Relaxed structures from a DFT study of the etch step (*N)3SiF + HF(g) + NH3(g) → (*N)2SiF2 + *NH + NH3(g) (HF breaking the Si-N back bond, with NH3 as the proton's relay) on amorphous Si3N4 with 4.3 NH2 and 4.3 NH per nm²

They can include metastable forms, forms that only their symmetry keeps from distorting, and reference structures, such as a clean host or a free molecule. Many lattices were held, and may come from another functional. Learned potentials proposed many of the starting structures, and made any amorphous part.

A slab (2 F, 30 H, 46 N and 31 Si atoms), relaxed in r2SCAN+rVV10 with the first 39 atoms held:
109
Lattice="10.7284 0 0 0.5929 10.8538 0 0 0 25" pbc="T T F"
H 2.188 4.547 6
H 5.754 2.33 6.18
H 10.494 4.261 6.169
H 3.997 7.335 6.398
H 6.981 8.052 6.418
H 3.483 2.948 6.589
H 6.258 10.457 6.727
H 5.228 4.859 6.786
Si 1.007 4.577 6.898
H 1.956 8.568 7.009
H 10.335 1.802 7.179
N 3.734 6.919 7.282
Si 5.192 1.868 7.478
N 3.711 2.662 7.536
N 8.811 6.255 7.483
H 2.967 10.382 7.474
N 5.474 0.144 7.553
H 8.732 0.884 7.606
H 11.187 8.916 7.608
N 0.959 6.191 7.706
Si 7.428 7.49 7.714
N 8.138 0.096 7.828
Si 4.791 5.75 7.882
Si 2.231 7.385 7.867
N 10.335 8.554 8.019
N 1.193 3.546 8.275
Si 10.277 6.88 8.401
N 3.258 10.443 8.433
Si 10.619 2.415 8.501
N 6.178 6.616 8.522
Si 6.697 0.455 8.707
N 6.376 2.136 8.839
Si 2.889 3.427 8.774
Si 9.291 9.658 8.783
Si 8.696 4.95 8.914
N 7.897 8.588 8.904
N 9.094 3.269 8.985
N 3.942 4.813 9.137
N 2.371 7.853 9.543
Si 2.254 0.797 9.613
N 0.535 1.135 9.556
Si 3.48 9.264 9.635
Si 7.496 3.029 9.836
N 9.804 5.96 9.78
N 7.272 4.741 9.887
N 3.075 2.26 9.994
N 4.982 8.65 10.034
Si 6.647 8.914 10.042
Si 6.429 6.202 10.217
N 7.102 10.529 10.349
N 9.645 10.514 10.318
Si 3.926 5.093 10.825
N 3.408 10.562 10.809
Si 10.525 0.269 10.902
Si 1.954 7.07 11.112
N 7.046 7.589 11.095
N 5.012 6.286 11.245
N 2.299 5.343 11.285
Si 10.019 5.749 11.441
N 7.785 2.458 11.452
Si 8.426 10.334 11.516
Si 3.647 2.447 11.62
N 4.632 3.788 11.599
Si 4.696 7.941 11.626
N 0.957 9.681 11.619
N 10.507 4.115 11.812
N 11.093 7.054 11.753
N 4.736 1.262 12.228
N 3.031 7.989 12.152
N 10.492 1.363 12.261
Si 9.432 2.754 12.277
Si 1.433 4.223 12.316
Si 4.366 10.706 12.254
Si 10.63 8.573 12.435
N 8.948 8.859 12.388
Si 6.449 1.774 12.542
H 5.097 4 12.481
N 8.696 6.001 12.487
N 2.204 2.698 12.564
Si 7.912 7.501 12.556
N 5.265 9.266 12.637
Si 2.133 9.365 12.846
N 7.394 0.396 12.895
H 8.525 5.282 13.183
Si 1.264 1.386 13.282
N 2.951 10.819 13.326
H 5.25 9.089 13.636
N 6.185 2.882 13.82
F 1.381 4.911 13.786
H 7.937 10.717 13.751
N 9.028 3.173 13.906
N 0.867 8.784 13.878
N 7.186 7.472 14.123
H 6.984 3.348 14.231
H 9.744 3.688 14.406
H 6.531 6.737 14.36
H 8.772 2.393 14.503
H 5.427 2.707 14.464
H 1.009 8.069 14.577
H 6.936 8.332 14.585
H 10.668 6.153 14.796
N 0.845 1.592 14.909
H 9.136 6.565 15.23
H 0.35 2.376 15.314
H 1.494 1.197 15.573
N 10.025 6.207 15.583
H 10.078 4.834 16.171
H 10.389 6.892 16.238
F 10.195 3.875 16.475

A slab (2 F, 30 H, 46 N and 31 Si atoms), relaxed in r2SCAN+rVV10 with the first 39 atoms held:
109
Lattice="10.7284 0 0 0.5929 10.8538 0 0 0 25" pbc="T T F"
H 2.188 4.547 6
H 5.754 2.33 6.18
H 10.494 4.261 6.169
H 3.997 7.335 6.398
H 6.981 8.052 6.418
H 3.483 2.948 6.589
H 6.258 10.457 6.727
H 5.228 4.859 6.786
Si 1.007 4.577 6.898
H 1.956 8.568 7.009
H 10.335 1.802 7.179
N 3.734 6.919 7.282
Si 5.192 1.868 7.478
N 3.711 2.662 7.536
N 8.811 6.255 7.483
H 2.967 10.382 7.474
N 5.474 0.144 7.553
H 8.732 0.884 7.606
H 11.187 8.916 7.608
N 0.959 6.191 7.706
Si 7.428 7.49 7.714
N 8.138 0.096 7.828
Si 4.791 5.75 7.882
Si 2.231 7.385 7.867
N 10.335 8.554 8.019
N 1.193 3.546 8.275
Si 10.277 6.88 8.401
N 3.258 10.443 8.433
Si 10.619 2.415 8.501
N 6.178 6.616 8.522
Si 6.697 0.455 8.707
N 6.376 2.136 8.839
Si 2.889 3.427 8.774
Si 9.291 9.658 8.783
Si 8.696 4.95 8.914
N 7.897 8.588 8.904
N 9.094 3.269 8.985
N 3.942 4.813 9.137
N 2.371 7.853 9.543
N 0.532 1.132 9.547
Si 2.254 0.8 9.612
Si 3.474 9.26 9.631
Si 7.5 3.028 9.842
N 9.812 5.944 9.776
N 7.283 4.745 9.91
N 3.051 2.269 10.016
N 4.982 8.651 10.028
Si 6.644 8.913 10.036
Si 6.408 6.195 10.208
N 7.104 10.525 10.348
N 9.65 10.531 10.321
Si 3.882 5.09 10.828
N 3.404 10.558 10.801
Si 10.531 0.299 10.91
Si 1.963 7.017 11.099
N 7.043 7.578 11.084
N 2.248 5.296 11.239
N 5.001 6.278 11.239
Si 10.067 5.736 11.428
N 7.794 2.47 11.464
Si 8.429 10.35 11.51
Si 3.627 2.466 11.646
N 4.628 3.796 11.599
Si 4.687 7.932 11.611
N 0.949 9.714 11.642
N 11.089 7.068 11.732
N 10.533 4.159 11.929
N 3.028 7.979 12.126
N 4.735 1.259 12.203
Si 4.376 10.699 12.232
N 10.539 1.391 12.268
Si 9.456 2.767 12.318
Si 10.648 8.578 12.415
N 8.963 8.871 12.391
Si 6.431 1.779 12.534
H 5.064 4.035 12.485
N 8.753 6.043 12.541
Si 7.905 7.54 12.535
N 5.267 9.251 12.632
N 2.266 2.724 12.697
Si 1.456 4.293 12.653
H 8.182 5.224 12.746
Si 2.149 9.347 12.819
N 7.381 0.4 12.895
Si 1.311 1.381 13.318
N 2.974 10.785 13.313
H 5.153 9.076 13.627
F 2.019 5.498 13.658
H 7.852 10.685 13.72
N 6.139 2.86 13.833
N 0.917 8.671 13.877
N 8.918 3.012 13.96
H 9.496 6.047 14.007
N 7.176 7.494 14.107
H 8.553 2.131 14.315
H 6.917 3.302 14.302
F 0.69 3.844 14.268
H 6.494 6.765 14.286
H 1.227 7.78 14.257
H 5.314 2.722 14.398
H 9.755 3.197 14.503
H 6.837 8.364 14.491
H 10.755 5.281 14.876
N 0.853 1.358 14.971
N 10.013 6.007 14.974
H 10.394 6.928 15.185
H 1.287 0.613 15.494
H 0.813 2.217 15.492
H 9.336 5.741 15.681

A slab (2 F, 30 H, 46 N and 31 Si atoms), relaxed in r2SCAN+rVV10 with the first 39 atoms held:
109
Lattice="10.7284 0 0 0.5929 10.8538 0 0 0 25" pbc="T T F"
H 2.188 4.547 6
H 5.754 2.33 6.18
H 10.494 4.261 6.169
H 3.997 7.335 6.398
H 6.981 8.052 6.418
H 3.483 2.948 6.589
H 6.258 10.457 6.727
H 5.228 4.859 6.786
Si 1.007 4.577 6.898
H 1.956 8.568 7.009
H 10.335 1.802 7.179
N 3.734 6.919 7.282
Si 5.192 1.868 7.478
N 3.711 2.662 7.536
N 8.811 6.255 7.483
H 2.967 10.382 7.474
N 5.474 0.144 7.553
H 8.732 0.884 7.606
H 11.187 8.916 7.608
N 0.959 6.191 7.706
Si 7.428 7.49 7.714
N 8.138 0.096 7.828
Si 4.791 5.75 7.882
Si 2.231 7.385 7.867
N 10.335 8.554 8.019
N 1.193 3.546 8.275
Si 10.277 6.88 8.401
N 3.258 10.443 8.433
Si 10.619 2.415 8.501
N 6.178 6.616 8.522
Si 6.697 0.455 8.707
N 6.376 2.136 8.839
Si 2.889 3.427 8.774
Si 9.291 9.658 8.783
Si 8.696 4.95 8.914
N 7.897 8.588 8.904
N 9.094 3.269 8.985
N 3.942 4.813 9.137
N 2.371 7.853 9.543
Si 2.25 0.798 9.613
N 0.527 1.124 9.554
Si 3.471 9.262 9.633
Si 7.502 3.031 9.84
N 9.829 5.937 9.771
N 7.274 4.742 9.893
N 3.058 2.263 10.007
N 4.975 8.651 10.036
Si 6.638 8.913 10.029
Si 6.414 6.193 10.206
N 7.098 10.524 10.348
N 9.641 10.505 10.323
Si 3.895 5.097 10.826
N 3.401 10.56 10.808
Si 10.525 0.257 10.899
Si 1.954 7.056 11.102
N 7.032 7.584 11.077
N 5.012 6.275 11.249
N 2.263 5.351 11.254
Si 10.106 5.674 11.427
N 7.802 2.484 11.47
Si 8.42 10.325 11.514
Si 3.632 2.447 11.634
N 4.638 3.78 11.582
Si 4.689 7.932 11.62
N 0.953 9.67 11.618
N 10.603 4.08 11.831
N 11.096 7.047 11.757
N 3.029 7.986 12.144
N 4.74 1.251 12.211
Si 4.372 10.695 12.244
N 10.502 1.326 12.277
Si 9.509 2.783 12.262
Si 10.635 8.557 12.427
N 8.948 8.845 12.399
Si 6.445 1.775 12.525
H 4.93 4.085 12.504
N 8.756 5.991 12.454
Si 7.936 7.474 12.492
N 5.267 9.249 12.649
N 2.242 2.68 12.655
Si 1.656 4.359 12.658
H 8.232 5.176 12.748
Si 2.136 9.347 12.835
N 7.39 0.395 12.889
Si 1.289 1.377 13.234
N 2.956 10.794 13.323
F 3.014 4.876 13.572
H 5.156 9.077 13.645
H 7.834 10.684 13.713
N 6.186 2.766 13.909
N 0.865 8.768 13.887
N 9.062 3.062 13.965
F 0.794 4.844 14.006
H 6.298 6.81 14.085
N 7.15 7.366 14.069
H 5.241 2.892 14.243
H 6.787 3.537 14.151
H 8.414 2.344 14.287
H 9.944 2.837 14.461
H 1.036 7.99 14.513
H 6.937 8.26 14.494
H 8.962 4.504 14.716
H 10.079 5.713 14.816
N 0.765 1.744 14.853
H 8.461 6.201 14.921
N 9.16 5.479 15.205
H 0.315 0.947 15.295
H 1.535 2.037 15.446
H 9.218 5.388 16.213

A slab (2 F, 30 H, 46 N and 31 Si atoms), relaxed in r2SCAN+rVV10 with the first 39 atoms held:
109
Lattice="10.7284 0 0 0.5929 10.8538 0 0 0 25" pbc="T T F"
H 2.188 4.547 6
H 5.754 2.33 6.18
H 10.494 4.261 6.169
H 3.997 7.335 6.398
H 6.981 8.052 6.418
H 3.483 2.948 6.589
H 6.258 10.457 6.727
H 5.228 4.859 6.786
Si 1.007 4.577 6.898
H 1.956 8.568 7.009
H 10.335 1.802 7.179
N 3.734 6.919 7.282
Si 5.192 1.868 7.478
N 3.711 2.662 7.536
N 8.811 6.255 7.483
H 2.967 10.382 7.474
N 5.474 0.144 7.553
H 8.732 0.884 7.606
H 11.187 8.916 7.608
N 0.959 6.191 7.706
Si 7.428 7.49 7.714
N 8.138 0.096 7.828
Si 4.791 5.75 7.882
Si 2.231 7.385 7.867
N 10.335 8.554 8.019
N 1.193 3.546 8.275
Si 10.277 6.88 8.401
N 3.258 10.443 8.433
Si 10.619 2.415 8.501
N 6.178 6.616 8.522
Si 6.697 0.455 8.707
N 6.376 2.136 8.839
Si 2.889 3.427 8.774
Si 9.291 9.658 8.783
Si 8.696 4.95 8.914
N 7.897 8.588 8.904
N 9.094 3.269 8.985
N 3.942 4.813 9.137
N 2.371 7.853 9.543
Si 2.255 0.794 9.614
N 0.54 1.146 9.557
Si 3.489 9.26 9.639
Si 7.487 3.029 9.843
N 9.808 5.973 9.779
N 7.28 4.744 9.901
N 3.041 2.274 10.02
N 4.993 8.658 10.049
Si 6.657 8.918 10.048
Si 6.449 6.216 10.222
N 7.112 10.531 10.346
N 9.652 10.539 10.307
Si 3.971 5.106 10.812
N 3.414 10.563 10.804
Si 10.529 0.275 10.901
H 0.226 3.696 10.932
Si 1.991 7.087 11.137
N 7.049 7.603 11.112
N 5.04 6.293 11.237
N 7.732 2.413 11.449
N 2.392 5.377 11.418
Si 10.037 5.745 11.446
Si 8.439 10.333 11.509
Si 3.687 2.446 11.614
N 4.687 3.778 11.552
N 10.3 4.043 11.628
Si 4.732 7.945 11.65
N 0.961 9.691 11.612
N 0.398 7.049 11.736
N 4.751 1.24 12.196
N 3.052 8.027 12.16
N 10.512 1.391 12.252
Si 9.349 2.734 12.264
N 8.973 8.858 12.339
Si 4.365 10.704 12.254
H 5.16 4.021 12.417
Si 10.644 8.563 12.411
Si 6.438 1.736 12.547
N 8.781 6.051 12.56
Si 7.92 7.511 12.579
N 2.342 2.772 12.71
N 5.27 9.278 12.673
Si 2.13 9.395 12.845
N 7.407 0.376 12.905
Si 2.214 4.482 12.908
Si 1.28 1.478 13.244
H 8.515 5.276 13.165
N 2.341 0.017 13.303
H 5.154 9.075 13.662
H 7.904 10.66 13.733
F 0.99 4.935 13.82
N 6.173 2.789 13.869
N 8.98 3.255 13.869
F 3.421 4.921 13.874
N 0.867 8.783 13.874
H 6.789 3.547 14.122
N 7.046 7.458 14.056
H 5.258 2.862 14.287
H 8.454 2.591 14.426
H 9.856 3.423 14.364
H 1.027 8.02 14.521
H 6.752 8.334 14.46
N 0.749 1.88 14.829
H 7.564 6.942 14.771
H 9.877 6.047 14.955
H 10.75 1.27 15.185
H 1.492 1.927 15.516
N 9.423 6.401 15.794
H 9.818 7.32 15.969
H 9.724 5.806 16.559

A slab (2 F, 30 H, 46 N and 31 Si atoms), relaxed in r2SCAN+rVV10 with the first 39 atoms held:
109
Lattice="10.7284 0 0 0.5929 10.8538 0 0 0 25" pbc="T T F"
H 2.188 4.547 6
H 5.754 2.33 6.18
H 10.494 4.261 6.169
H 3.997 7.335 6.398
H 6.981 8.052 6.418
H 3.483 2.948 6.589
H 6.258 10.457 6.727
H 5.228 4.859 6.786
Si 1.007 4.577 6.898
H 1.956 8.568 7.009
H 10.335 1.802 7.179
N 3.734 6.919 7.282
Si 5.192 1.868 7.478
N 3.711 2.662 7.536
N 8.811 6.255 7.483
H 2.967 10.382 7.474
N 5.474 0.144 7.553
H 8.732 0.884 7.606
H 11.187 8.916 7.608
N 0.959 6.191 7.706
Si 7.428 7.49 7.714
N 8.138 0.096 7.828
Si 4.791 5.75 7.882
Si 2.231 7.385 7.867
N 10.335 8.554 8.019
N 1.193 3.546 8.275
Si 10.277 6.88 8.401
N 3.258 10.443 8.433
Si 10.619 2.415 8.501
N 6.178 6.616 8.522
Si 6.697 0.455 8.707
N 6.376 2.136 8.839
Si 2.889 3.427 8.774
Si 9.291 9.658 8.783
Si 8.696 4.95 8.914
N 7.897 8.588 8.904
N 9.094 3.269 8.985
N 3.942 4.813 9.137
N 2.371 7.853 9.543
Si 2.267 0.795 9.622
N 0.547 1.147 9.563
Si 3.486 9.261 9.626
Si 7.492 3.032 9.843
N 9.799 5.965 9.784
N 7.273 4.745 9.89
N 3.081 2.267 10.007
N 4.981 8.63 9.985
Si 6.636 8.925 10.032
Si 6.422 6.203 10.219
N 7.101 10.534 10.337
N 9.644 10.539 10.301
Si 3.93 5.085 10.822
N 3.426 10.552 10.81
Si 10.519 0.284 10.891
Si 1.969 7.069 11.098
N 6.993 7.612 11.126
N 5.001 6.284 11.229
N 2.311 5.342 11.298
Si 10.025 5.756 11.446
N 7.774 2.467 11.464
Si 8.428 10.334 11.496
Si 3.666 2.449 11.631
N 4.649 3.796 11.629
Si 4.738 7.947 11.605
N 0.966 9.693 11.586
N 0.386 7.054 11.738
N 10.515 4.114 11.805
N 3.043 7.994 12.141
N 4.737 1.258 12.235
N 10.473 1.368 12.266
Si 9.406 2.779 12.29
Si 1.43 4.229 12.32
N 8.977 8.858 12.324
Si 4.373 10.703 12.271
Si 10.645 8.576 12.393
H 5.028 4.097 12.525
N 8.711 6.027 12.497
Si 6.449 1.761 12.56
N 2.226 2.714 12.588
Si 7.926 7.523 12.555
N 5.231 9.271 12.617
Si 2.137 9.388 12.815
N 7.372 0.362 12.877
Si 1.254 1.413 13.234
H 8.584 5.324 13.225
N 2.928 10.847 13.309
H 5.867 9.131 13.401
H 7.948 10.705 13.747
F 1.378 4.918 13.792
N 6.223 2.728 13.947
N 8.991 3.276 13.887
N 0.862 8.805 13.852
H 3.233 7.07 13.954
H 6.661 3.629 14.075
N 7.098 7.714 14.054
H 5.285 2.762 14.32
H 8.354 2.687 14.412
H 9.834 3.406 14.443
H 6.558 6.9 14.358
F 5.505 5.391 14.507
H 0.966 8.072 14.541
H 4.566 5.912 14.688
N 0.744 1.857 14.815
N 3.425 6.589 14.844
H 7.711 8.008 14.806
H 2.643 5.962 15.01
H 10.732 1.275 15.191
H 1.491 1.912 15.497
H 3.476 7.279 15.585

A slab (2 F, 30 H, 46 N and 31 Si atoms), relaxed in r2SCAN+rVV10 with the first 39 atoms held:
109
Lattice="10.7284 0 0 0.5929 10.8538 0 0 0 25" pbc="T T F"
H 2.188 4.547 6
H 5.754 2.33 6.18
H 10.494 4.261 6.169
H 3.997 7.335 6.398
H 6.981 8.052 6.418
H 3.483 2.948 6.589
H 6.258 10.457 6.727
H 5.228 4.859 6.786
Si 1.007 4.577 6.898
H 1.956 8.568 7.009
H 10.335 1.802 7.179
N 3.734 6.919 7.282
Si 5.192 1.868 7.478
N 3.711 2.662 7.536
N 8.811 6.255 7.483
H 2.967 10.382 7.474
N 5.474 0.144 7.553
H 8.732 0.884 7.606
H 11.187 8.916 7.608
N 0.959 6.191 7.706
Si 7.428 7.49 7.714
N 8.138 0.096 7.828
Si 4.791 5.75 7.882
Si 2.231 7.385 7.867
N 10.335 8.554 8.019
N 1.193 3.546 8.275
Si 10.277 6.88 8.401
N 3.258 10.443 8.433
Si 10.619 2.415 8.501
N 6.178 6.616 8.522
Si 6.697 0.455 8.707
N 6.376 2.136 8.839
Si 2.889 3.427 8.774
Si 9.291 9.658 8.783
Si 8.696 4.95 8.914
N 7.897 8.588 8.904
N 9.094 3.269 8.985
N 3.942 4.813 9.137
N 2.371 7.853 9.543
Si 2.256 0.797 9.615
N 0.537 1.142 9.566
Si 3.479 9.265 9.635
Si 7.497 3.028 9.842
N 9.799 5.961 9.786
N 7.272 4.741 9.891
N 3.085 2.256 9.987
N 4.98 8.653 10.038
Si 6.645 8.914 10.037
Si 6.422 6.199 10.217
N 7.099 10.528 10.346
N 9.642 10.526 10.315
Si 3.927 5.09 10.821
N 3.406 10.56 10.81
Si 10.522 0.271 10.907
Si 1.955 7.071 11.106
N 7.029 7.59 11.096
N 5.004 6.286 11.243
N 2.304 5.345 11.286
N 7.787 2.456 11.459
Si 10.02 5.75 11.451
Si 8.422 10.337 11.51
Si 3.665 2.446 11.608
N 4.648 3.787 11.587
Si 4.702 7.942 11.628
N 0.952 9.676 11.609
N 11.098 7.056 11.741
N 10.507 4.109 11.814
N 4.738 1.254 12.222
N 3.028 7.983 12.16
N 10.49 1.352 12.285
Si 9.421 2.758 12.292
Si 1.432 4.227 12.317
Si 4.361 10.705 12.26
Si 10.62 8.568 12.419
N 8.94 8.853 12.361
N 2.221 2.708 12.538
H 5.11 3.999 12.469
N 8.715 6.017 12.521
Si 7.896 7.496 12.55
Si 6.445 1.772 12.558
N 5.255 9.261 12.661
Si 2.119 9.367 12.843
N 7.391 0.39 12.895
Si 1.285 1.424 13.247
H 8.571 5.282 13.21
N 2.933 10.822 13.32
H 5.151 9.066 13.653
H 7.895 10.691 13.735
N 6.184 2.85 13.842
F 1.4 4.936 13.769
N 9.009 3.214 13.916
H 3.421 6.147 13.935
N 0.844 8.787 13.874
N 6.998 7.423 14.044
H 6.896 3.485 14.167
H 8.526 2.478 14.424
H 5.332 2.847 14.395
H 9.882 3.365 14.424
H 5.008 6.172 14.361
H 6.827 8.311 14.499
H 0.954 8.053 14.561
N 4.079 5.874 14.665
H 7.467 6.825 14.717
N 0.888 1.985 14.816
H 3.879 4.445 15.031
H 1.69 2.399 15.287
F 3.748 3.476 15.323
H 0.412 1.342 15.436
H 3.843 6.427 15.484

A slab (2 F, 30 H, 46 N and 31 Si atoms), relaxed in r2SCAN+rVV10 with the first 39 atoms held:
109
Lattice="10.7284 0 0 0.5929 10.8538 0 0 0 25" pbc="T T F"
H 2.188 4.547 6
H 5.754 2.33 6.18
H 10.494 4.261 6.169
H 3.997 7.335 6.398
H 6.981 8.052 6.418
H 3.483 2.948 6.589
H 6.258 10.457 6.727
H 5.228 4.859 6.786
Si 1.007 4.577 6.898
H 1.956 8.568 7.009
H 10.335 1.802 7.179
N 3.734 6.919 7.282
Si 5.192 1.868 7.478
N 3.711 2.662 7.536
N 8.811 6.255 7.483
H 2.967 10.382 7.474
N 5.474 0.144 7.553
H 8.732 0.884 7.606
H 11.187 8.916 7.608
N 0.959 6.191 7.706
Si 7.428 7.49 7.714
N 8.138 0.096 7.828
Si 4.791 5.75 7.882
Si 2.231 7.385 7.867
N 10.335 8.554 8.019
N 1.193 3.546 8.275
Si 10.277 6.88 8.401
N 3.258 10.443 8.433
Si 10.619 2.415 8.501
N 6.178 6.616 8.522
Si 6.697 0.455 8.707
N 6.376 2.136 8.839
Si 2.889 3.427 8.774
Si 9.291 9.658 8.783
Si 8.696 4.95 8.914
N 7.897 8.588 8.904
N 9.094 3.269 8.985
N 3.942 4.813 9.137
N 2.371 7.853 9.543
Si 2.264 0.795 9.619
N 0.543 1.141 9.559
Si 3.487 9.26 9.631
Si 7.493 3.033 9.837
N 9.799 5.964 9.782
N 7.273 4.743 9.89
N 3.071 2.272 10.014
N 4.981 8.63 9.995
Si 6.637 8.92 10.039
Si 6.425 6.206 10.216
N 7.104 10.533 10.341
N 9.648 10.521 10.31
Si 3.927 5.094 10.821
N 3.428 10.561 10.808
Si 10.523 0.275 10.894
Si 1.967 7.075 11.104
N 7.026 7.598 11.109
N 5.007 6.287 11.228
N 2.304 5.344 11.287
Si 10.025 5.766 11.443
N 7.78 2.469 11.461
Si 8.43 10.324 11.506
Si 3.657 2.453 11.637
N 4.637 3.802 11.635
Si 4.711 7.943 11.617
N 0.964 9.703 11.628
N 11.109 7.064 11.732
N 10.513 4.12 11.796
N 3.039 8 12.134
N 4.736 1.268 12.246
N 10.477 1.382 12.252
Si 9.416 2.784 12.272
Si 1.426 4.241 12.314
Si 4.378 10.701 12.263
Si 10.645 8.574 12.421
N 8.97 8.857 12.363
Si 6.456 1.763 12.549
H 5.006 4.121 12.526
N 8.722 6.031 12.509
N 2.22 2.717 12.617
Si 7.913 7.516 12.558
N 5.258 9.278 12.591
Si 2.146 9.361 12.846
N 7.386 0.375 12.883
Si 1.247 1.382 13.236
H 8.581 5.319 13.221
N 2.943 10.838 13.317
H 5.802 9.118 13.437
H 7.912 10.691 13.735
F 1.356 4.937 13.779
N 6.248 2.743 13.941
N 9.018 3.275 13.881
N 0.876 8.767 13.877
H 6.697 3.643 14.033
N 7.039 7.668 14.04
H 5.301 2.798 14.285
H 6.369 6.934 14.268
H 8.417 2.69 14.449
H 9.822 3.583 14.418
F 5.147 5.422 14.433
H 1.018 7.994 14.515
H 2.935 3.421 14.749
H 7.632 7.829 14.845
N 0.759 1.695 14.861
H 4.411 4.848 14.88
H 10.506 1.527 15.038
H 1.3 1.168 15.535
N 3.381 4.01 15.455
H 2.636 4.605 15.803
H 3.692 3.419 16.218

A slab (2 F, 30 H, 46 N and 31 Si atoms), relaxed in r2SCAN+rVV10 with the first 39 atoms held:
109
Lattice="10.7284 0 0 0.5929 10.8538 0 0 0 25" pbc="T T F"
H 2.188 4.547 6
H 5.754 2.33 6.18
H 10.494 4.261 6.169
H 3.997 7.335 6.398
H 6.981 8.052 6.418
H 3.483 2.948 6.589
H 6.258 10.457 6.727
H 5.228 4.859 6.786
Si 1.007 4.577 6.898
H 1.956 8.568 7.009
H 10.335 1.802 7.179
N 3.734 6.919 7.282
Si 5.192 1.868 7.478
N 3.711 2.662 7.536
N 8.811 6.255 7.483
H 2.967 10.382 7.474
N 5.474 0.144 7.553
H 8.732 0.884 7.606
H 11.187 8.916 7.608
N 0.959 6.191 7.706
Si 7.428 7.49 7.714
N 8.138 0.096 7.828
Si 4.791 5.75 7.882
Si 2.231 7.385 7.867
N 10.335 8.554 8.019
N 1.193 3.546 8.275
Si 10.277 6.88 8.401
N 3.258 10.443 8.433
Si 10.619 2.415 8.501
N 6.178 6.616 8.522
Si 6.697 0.455 8.707
N 6.376 2.136 8.839
Si 2.889 3.427 8.774
Si 9.291 9.658 8.783
Si 8.696 4.95 8.914
N 7.897 8.588 8.904
N 9.094 3.269 8.985
N 3.942 4.813 9.137
N 2.371 7.853 9.543
Si 2.26 0.794 9.616
N 0.539 1.137 9.557
Si 3.487 9.262 9.63
Si 7.495 3.029 9.837
N 9.8 5.962 9.785
N 7.278 4.744 9.902
N 3.078 2.26 9.994
N 4.982 8.625 9.997
Si 6.64 8.919 10.042
Si 6.423 6.203 10.214
N 7.104 10.532 10.345
N 9.647 10.517 10.316
Si 3.925 5.094 10.825
N 3.426 10.559 10.807
Si 10.527 0.272 10.9
Si 1.959 7.075 11.104
N 7.042 7.587 11.1
N 5.013 6.286 11.248
N 2.297 5.344 11.279
Si 10.031 5.76 11.447
N 7.783 2.457 11.453
Si 8.427 10.341 11.513
Si 3.646 2.447 11.622
N 4.627 3.79 11.603
Si 4.696 7.948 11.614
N 0.966 9.691 11.619
N 11.101 7.064 11.74
N 10.504 4.12 11.809
N 3.032 7.993 12.142
N 4.735 1.271 12.242
N 10.484 1.366 12.258
Si 9.43 2.755 12.271
Si 1.435 4.221 12.306
Si 4.372 10.708 12.266
Si 10.643 8.58 12.427
N 8.962 8.867 12.385
Si 6.445 1.776 12.547
H 5.089 4.003 12.485
N 2.198 2.695 12.559
N 8.759 6.051 12.56
Si 7.916 7.525 12.55
N 5.262 9.281 12.58
Si 2.142 9.367 12.848
N 7.382 0.392 12.896
H 8.398 5.256 13.078
Si 1.256 1.384 13.277
N 2.946 10.829 13.322
H 5.746 9.117 13.458
H 7.914 10.704 13.747
N 6.19 2.889 13.824
F 1.405 4.902 13.779
N 9.025 3.191 13.896
N 0.871 8.778 13.875
N 7.025 7.642 14.036
H 6.988 3.351 14.239
H 6.417 6.872 14.292
H 9.739 3.728 14.372
H 8.775 2.425 14.513
H 5.434 2.711 14.469
H 1.011 8.046 14.557
H 9.738 6.181 14.786
H 7.567 7.917 14.845
N 0.824 1.581 14.901
H 0.257 2.308 15.313
H 0.53 5.999 15.324
H 1.477 1.207 15.573
N 10.291 6.026 15.63
H 10.163 6.819 16.249
H 10.089 4.659 16.269
F 10.033 3.713 16.596
